Relaxed crystal structures

Zr7N8 (Cmcm), relaxed in r2SCAN:
{"group": "Cmcm", "cell": {"a": 6.427, "b": 11.084, "c": 10.725}, "sites": [["Zr", "8e", 0.2462, 0, 0], ["Zr", "8f", 0, 0.2465, 0.0145], ["Zr", "4c", 0, 0.5919, 0.25], ["Zr", "8g", 0.2641, 0.3323, 0.25], ["N", "8f", 0, 0.9099, 0.1138], ["N", "8f", 0, 0.4189, 0.1227], ["N", "16h", 0.2649, 0.17, 0.1151]]}

Zr15N16 (Pmma), relaxed in r2SCAN:
{"group": "Pmma", "cell": {"a": 10.749, "b": 6.426, "c": 11.132}, "sites": [["Zr", "4g", 0, 0.2445, 0], ["Zr", "4h", 0, 0.2494, 0.5], ["Zr", "4i", 0.009, 0, 0.2478], ["Zr", "4j", 0.0074, 0.5, 0.7493], ["Zr", "2f", 0.25, 0.5, 0.5835], ["Zr", "2e", 0.25, 0, 0.5831], ["Zr", "2f", 0.25, 0.5, 0.0923], ["Zr", "4k", 0.25, 0.2556, 0.3305], ["Zr", "4k", 0.25, 0.2438, 0.8348], ["N", "4i", 0.1142, 0, 0.9099], ["N", "4j", 0.1186, 0.5, 0.4159], ["N", "4i", 0.1199, 0, 0.416], ["N", "4j", 0.1213, 0.5, 0.9203], ["N", "8l", 0.1141, 0.2625, 0.1699], ["N", "8l", 0.1197, 0.2456, 0.6663]]}

Zr19N20 (P21/m), relaxed in r2SCAN:
{"group": "P2_1/m", "cell": {"a": 6.42, "b": 10.761, "c": 14.018, "beta": 96.58}, "sites": [["Zr", "4f", 0.1473, 0.0001, 0.0971], ["Zr", "4f", 0.6543, 0.9868, 0.0988], ["Zr", "4f", 0.95, 0.0032, 0.3004], ["Zr", "4f", 0.4496, 0, 0.2981], ["Zr", "4f", 0.2507, 0.0002, 0.5], ["Zr", "2e", 0.6228, 0.25, 0.9742], ["Zr", "2e", 0.9106, 0.25, 0.1638], ["Zr", "2e", 0.4227, 0.25, 0.163], ["Zr", "2e", 0.7162, 0.25, 0.3677], ["Zr", "2e", 0.2175, 0.25, 0.365], ["Zr", "2e", 0.5172, 0.25, 0.567], ["Zr", "2e", 0.0166, 0.25, 0.5669], ["Zr", "2e", 0.3132, 0.25, 0.7663], ["Zr", "2e", 0.8223, 0.25, 0.7676], ["N", "4f", 0.8729, 0.1132, 0.0374], ["N", "4f", 0.3971, 0.1138, 0.0374], ["N", "4f", 0.6832, 0.1182, 0.2322], ["N", "4f", 0.183, 0.1196, 0.2302], ["N", "4f", 0.4829, 0.1186, 0.4328], ["N", "4f", 0.9841, 0.1194, 0.4343], ["N", "4f", 0.2833, 0.1188, 0.6331], ["N", "4f", 0.7837, 0.1182, 0.6339], ["N", "4f", 0.0787, 0.1165, 0.8274], ["N", "4f", 0.5883, 0.1223, 0.8354]]}
